Relaxed structures: KAg2PSe4

Films of KAg2PSe4 with (100) faces were cut to different thicknesses. Each has the bulk's composition, and bare surfaces. Indices refer to the conventional cell of the ordered crystal (I-42m). The in-plane lattice was held at the bulk's, and all atoms relaxed.

KAg2PSe4 (I-42m), relaxed in r2SCAN+rVV10:
{"group": "I-42m", "cell": {"a": 6.964, "c": 8.357}, "sites": [["Ag", "4d", 0, 0.5, 0.25], ["K", "2a", 0, 0, 0], ["P", "2b", 0, 0, 0.5], ["Se", "8i", 0.1875, 0.1875, 0.353]]}

The (100) surface of KAg2PSe4 (I-42m), 3.4 Å film, relaxed in HSE06:
8
Lattice="6.9566 0 0 0 8.817 0 0 0 15.5996" pbc="T T F"
Se 4.759 1.313 6.523
Se 2.198 7.504 6.523
P 3.478 0 7.8
Ag 0 1.403 7.8
K 3.478 4.408 7.8
Ag 0 7.414 7.8
Se 2.198 1.313 9.076
Se 4.759 7.504 9.076

The (100) surface of KAg2PSe4 (I-42m), 3.4 Å film, relaxed in PBEsol:
8
Lattice="6.8477 0 0 0 8.6066 0 0 0 15.5996" pbc="T T F"
Se 4.711 1.311 6.515
Se 2.136 7.296 6.515
P 3.424 0 7.8
Ag 0 1.368 7.8
K 3.424 4.303 7.8
Ag 0 7.239 7.8
Se 2.136 1.311 9.084
Se 4.711 7.296 9.084

The (100) surface of KAg2PSe4 (I-42m), 3.4 Å film, relaxed in r2SCAN:
8
Lattice="6.9696 0 0 0 8.5927 0 0 0 15.5996" pbc="T T F"
Se 4.78 1.302 6.517
Se 2.189 7.291 6.517
P 3.485 0 7.8
Ag 0 1.374 7.8
K 3.485 4.296 7.8
Ag 0 7.218 7.8
Se 2.189 1.302 9.083
Se 4.78 7.291 9.083

The (100) surface of KAg2PSe4 (I-42m), 3.4 Å film, relaxed in r2SCAN+rVV10:
8
Lattice="6.9638 0 0 0 8.358 0 0 0 15.5996" pbc="T T F"
Se 4.782 1.285 6.509
Se 2.182 7.073 6.509
P 3.482 0 7.8
Ag 0 1.37 7.8
K 3.482 4.179 7.8
Ag 0 6.988 7.8
Se 2.182 1.285 9.091
Se 4.782 7.073 9.091

The (100) surface of KAg2PSe4 (I-42m), 6.8 Å film, relaxed in HSE06:
16
Lattice="6.9566 0 0 0 8.817 0 0 0 19.0233" pbc="T T F"
Se 4.744 1.275 6.397
Se 2.213 7.542 6.397
K 3.478 4.408 7.556
P 3.478 0 7.661
Ag 6.739 1.485 8.018
Ag 0.218 7.332 8.018
Se 2.163 1.25 9.001
Se 4.793 7.567 9.001
Se 5.642 3.159 10.023
Se 1.315 5.658 10.023
Ag 3.26 2.923 11.005
Ag 3.696 5.894 11.005
P 0 4.408 11.362
K 0 0 11.467
Se 1.266 3.133 12.627
Se 5.691 5.684 12.627

The (100) surface of KAg2PSe4 (I-42m), 6.8 Å film, relaxed in PBEsol:
16
Lattice="6.8477 0 0 0 8.6066 0 0 0 19.0233" pbc="T T F"
Se 4.723 1.25 6.399
Se 2.125 7.357 6.399
K 3.424 4.303 7.543
P 3.424 0 7.656
Ag 6.568 1.414 8.142
Ag 0.279 7.193 8.142
Se 2.094 1.25 9.025
Se 4.754 7.356 9.025
Se 5.518 3.053 9.999
Se 1.33 5.554 9.999
Ag 3.144 2.889 10.881
Ag 3.703 5.717 10.881
P 0 4.303 11.367
K 0 0 11.48
Se 1.299 3.054 12.624
Se 5.549 5.553 12.624

The (100) surface of KAg2PSe4 (I-42m), 6.8 Å film, relaxed in r2SCAN:
16
Lattice="6.9696 0 0 0 8.5927 0 0 0 19.0233" pbc="T T F"
Se 4.782 1.248 6.367
Se 2.187 7.345 6.367
P 3.485 0 7.628
K 3.485 4.296 7.565
Ag 6.737 1.43 8.04
Ag 0.233 7.163 8.04
Se 2.166 1.262 8.981
Se 4.804 7.331 8.981
Se 5.65 3.034 10.042
Se 1.319 5.559 10.042
Ag 3.252 2.867 10.983
Ag 3.717 5.726 10.983
P 0 4.296 11.395
K 0 0 11.458
Se 1.298 3.048 12.656
Se 5.672 5.544 12.656

The (100) surface of KAg2PSe4 (I-42m), 6.8 Å film, relaxed in r2SCAN+rVV10:
16
Lattice="6.9638 0 0 0 8.358 0 0 0 19.0233" pbc="T T F"
Se 4.786 1.235 6.34
Se 2.178 7.123 6.34
P 3.482 0 7.602
K 3.482 4.179 7.572
Ag 6.714 1.418 8.041
Ag 0.25 6.94 8.041
Se 2.153 1.245 8.96
Se 4.81 7.113 8.96
Se 5.635 2.934 10.064
Se 1.329 5.424 10.064
Ag 3.232 2.761 10.982
Ag 3.732 5.597 10.982
P 0 4.179 11.421
K 0 0 11.451
Se 1.304 2.944 12.683
Se 5.66 5.414 12.683

The (100) surface of KAg2PSe4 (I-42m), 10.3 Å film, relaxed in HSE06:
24
Lattice="6.9566 0 0 0 8.817 0 0 0 22.447" pbc="T T F"
Se 4.783 1.228 6.338
Se 2.174 7.589 6.338
P 3.478 0 7.611
K 3.478 4.408 7.613
Ag 6.793 1.492 7.925
Ag 0.164 7.325 7.925
Se 2.217 1.309 8.938
Se 4.739 7.508 8.938
Se 5.665 3.162 9.916
Se 1.291 5.655 9.916
K 0 0 11.223
Ag 3.478 2.455 11.223
P 0 4.408 11.223
Ag 3.478 6.361 11.223
Se 1.291 3.162 12.531
Se 5.665 5.655 12.531
Se 4.739 1.309 13.509
Se 2.217 7.508 13.509
Ag 0.164 1.492 14.522
Ag 6.793 7.325 14.522
P 3.478 0 14.836
K 3.478 4.408 14.834
Se 2.174 1.228 16.109
Se 4.783 7.589 16.109

The (100) surface of KAg2PSe4 (I-42m), 10.3 Å film, relaxed in PBEsol:
24
Lattice="6.8477 0 0 0 8.6066 0 0 0 22.447" pbc="T T F"
Se 4.776 1.181 6.38
Se 2.071 7.426 6.38
K 3.424 4.303 7.624
P 3.424 0 7.653
Ag 6.652 1.427 8.076
Ag 0.196 7.179 8.076
Se 2.179 1.338 9
Se 4.668 7.268 9
Se 5.533 3.064 9.906
Se 1.315 5.542 9.906
K 0 0 11.223
Ag 3.424 2.334 11.223
P 0 4.303 11.223
Ag 3.424 6.273 11.223
Se 1.315 3.064 12.541
Se 5.533 5.542 12.541
Se 4.668 1.338 13.447
Se 2.179 7.268 13.447
Ag 0.196 1.427 14.37
Ag 6.652 7.179 14.37
P 3.424 0 14.794
K 3.424 4.303 14.823
Se 2.071 1.181 16.067
Se 4.776 7.426 16.067

The (100) surface of KAg2PSe4 (I-42m), 10.3 Å film, relaxed in r2SCAN:
24
Lattice="6.9696 0 0 0 8.5927 0 0 0 22.447" pbc="T T F"
Se 4.811 1.21 6.319
Se 2.159 7.383 6.319
P 3.485 0 7.596
K 3.485 4.296 7.579
Ag 6.808 1.431 7.93
Ag 0.162 7.162 7.93
Se 2.22 1.313 8.935
Se 4.75 7.28 8.935
Se 5.669 3.058 9.903
Se 1.3 5.535 9.903
K 0 0 11.223
Ag 3.485 2.505 11.223
P 0 4.296 11.223
Ag 3.485 6.087 11.223
Se 1.3 3.058 12.544
Se 5.669 5.535 12.544
Se 4.75 1.313 13.512
Se 2.22 7.28 13.512
Ag 0.162 1.431 14.517
Ag 6.808 7.162 14.517
P 3.485 0 14.851
K 3.485 4.296 14.868
Se 2.159 1.21 16.128
Se 4.811 7.383 16.128

The (100) surface of KAg2PSe4 (I-42m), 10.3 Å film, relaxed in r2SCAN+rVV10:
24
Lattice="6.9638 0 0 0 8.358 0 0 0 22.447" pbc="T T F"
Se 4.814 1.194 6.308
Se 2.149 7.164 6.308
P 3.482 0 7.589
K 3.482 4.179 7.564
Ag 6.795 1.418 7.94
Ag 0.169 6.94 7.94
Se 2.213 1.295 8.938
Se 4.751 7.063 8.938
Se 5.651 2.963 9.903
Se 1.313 5.395 9.903
K 0 0 11.223
Ag 3.482 2.382 11.223
P 0 4.179 11.223
Ag 3.482 5.976 11.223
Se 1.313 2.963 12.544
Se 5.651 5.395 12.544
Se 4.751 1.295 13.509
Se 2.213 7.063 13.509
Ag 0.169 1.418 14.507
Ag 6.795 6.94 14.507
P 3.482 0 14.858
K 3.482 4.179 14.883
Se 2.149 1.194 16.139
Se 4.814 7.164 16.139

The (100) surface of KAg2PSe4 (I-42m), 13.7 Å film, relaxed in HSE06:
32
Lattice="6.9566 0 0 0 8.817 0 0 0 25.8707" pbc="T T F"
Se 4.779 1.234 6.326
Se 2.178 7.583 6.326
K 3.478 4.408 7.547
P 3.478 0 7.593
Ag 6.752 1.498 7.97
Ag 0.204 7.319 7.97
Se 2.2 1.289 8.925
Se 4.757 7.528 8.925
Se 5.621 3.21 9.872
Se 1.336 5.607 9.872
Ag 3.453 2.343 11.16
P 0 4.408 11.176
Ag 3.503 6.474 11.16
K 0 0 11.303
Se 1.237 3.105 12.471
Se 5.719 5.712 12.471
Se 4.716 1.303 13.4
Se 2.241 7.514 13.4
K 3.478 4.408 14.567
P 3.478 0 14.694
Ag 6.931 2.065 14.711
Ag 0.025 6.752 14.711
Se 2.143 1.199 15.999
Se 4.814 7.618 15.999
Se 5.678 3.12 16.946
Se 1.278 5.697 16.946
Ag 3.274 2.91 17.9
Ag 3.683 5.907 17.9
K 0 0 18.323
P 0 4.408 18.278
Se 1.3 3.175 19.544
Se 5.656 5.642 19.544

The (100) surface of KAg2PSe4 (I-42m), 13.7 Å film, relaxed in PBEsol:
32
Lattice="6.8477 0 0 0 8.6066 0 0 0 25.8707" pbc="T T F"
Se 4.776 1.188 6.395
Se 2.072 7.418 6.395
K 3.424 4.303 7.555
P 3.424 0 7.653
Ag 6.596 1.425 8.169
Ag 0.252 7.182 8.169
Se 2.154 1.317 9.005
Se 4.693 7.289 9.005
Se 5.467 3.127 9.888
Se 1.381 5.48 9.888
Ag 3.391 2.237 11.194
P 0 4.303 11.195
Ag 3.457 6.37 11.194
K 0 0 11.352
Se 1.229 2.982 12.5
Se 5.619 5.625 12.5
Se 4.653 1.322 13.371
Se 2.195 7.285 13.371
K 3.424 4.303 14.519
P 3.424 0 14.675
Ag 6.815 2.067 14.677
Ag 0.033 6.54 14.677
Se 2.043 1.176 15.983
Se 4.805 7.43 15.983
Se 5.578 2.986 16.865
Se 1.269 5.621 16.865
Ag 3.172 2.879 17.701
Ag 3.675 5.728 17.701
P 0 4.303 18.217
K 0 0 18.315
Se 1.352 3.115 19.476
Se 5.495 5.492 19.476

The (100) surface of KAg2PSe4 (I-42m), 13.7 Å film, relaxed in r2SCAN:
32
Lattice="6.9696 0 0 0 8.5927 0 0 0 25.8707" pbc="T T F"
Se 4.81 1.214 6.295
Se 2.16 7.379 6.295
K 3.485 4.296 7.522
P 3.485 0 7.562
Ag 6.767 1.434 7.962
Ag 0.202 7.159 7.962
Se 2.204 1.299 8.906
Se 4.766 7.294 8.906
Se 5.629 3.098 9.868
Se 1.341 5.494 9.868
Ag 3.433 2.405 11.143
Ag 3.537 6.188 11.143
P 0 4.296 11.187
K 0 0 11.265
Se 1.244 3.005 12.498
Se 5.726 5.588 12.498
Se 4.729 1.292 13.373
Se 2.241 7.301 13.373
K 3.485 4.296 14.606
P 3.485 0 14.683
Ag 6.918 1.892 14.728
Ag 0.052 6.701 14.728
Se 2.144 1.198 16.003
Se 4.826 7.395 16.003
Se 5.688 2.997 16.964
Se 1.281 5.595 16.964
Ag 3.282 2.862 17.908
Ag 3.687 5.73 17.908
K 0 0 18.348
P 0 4.296 18.308
Se 1.325 3.082 19.576
Se 5.645 5.51 19.576

The (100) surface of KAg2PSe4 (I-42m), 13.7 Å film, relaxed in r2SCAN+rVV10:
32
Lattice="6.9638 0 0 0 8.358 0 0 0 25.8707" pbc="T T F"
Se 4.814 1.198 6.281
Se 2.15 7.16 6.281
K 3.482 4.179 7.509
P 3.482 0 7.553
Ag 6.759 1.42 7.962
Ag 0.205 6.938 7.962
Se 2.198 1.286 8.902
Se 4.766 7.072 8.902
Se 5.614 3.003 9.879
Se 1.349 5.355 9.879
Ag 3.407 2.375 11.135
Ag 3.557 5.983 11.135
K 0 0 11.244
P 0 4.179 11.205
Se 1.245 2.905 12.521
Se 5.719 5.453 12.521
Se 4.727 1.274 13.35
Se 2.237 7.084 13.35
K 3.482 4.179 14.627
P 3.482 0 14.666
Ag 6.889 1.804 14.735
Ag 0.075 6.554 14.735
Se 2.132 1.176 15.992
Se 4.831 7.182 15.992
Se 5.68 2.893 16.969
Se 1.284 5.465 16.969
Ag 3.277 2.759 17.908
Ag 3.687 5.599 17.908
P 0 4.179 18.318
K 0 0 18.361
Se 1.332 2.981 19.59
Se 5.632 5.377 19.59
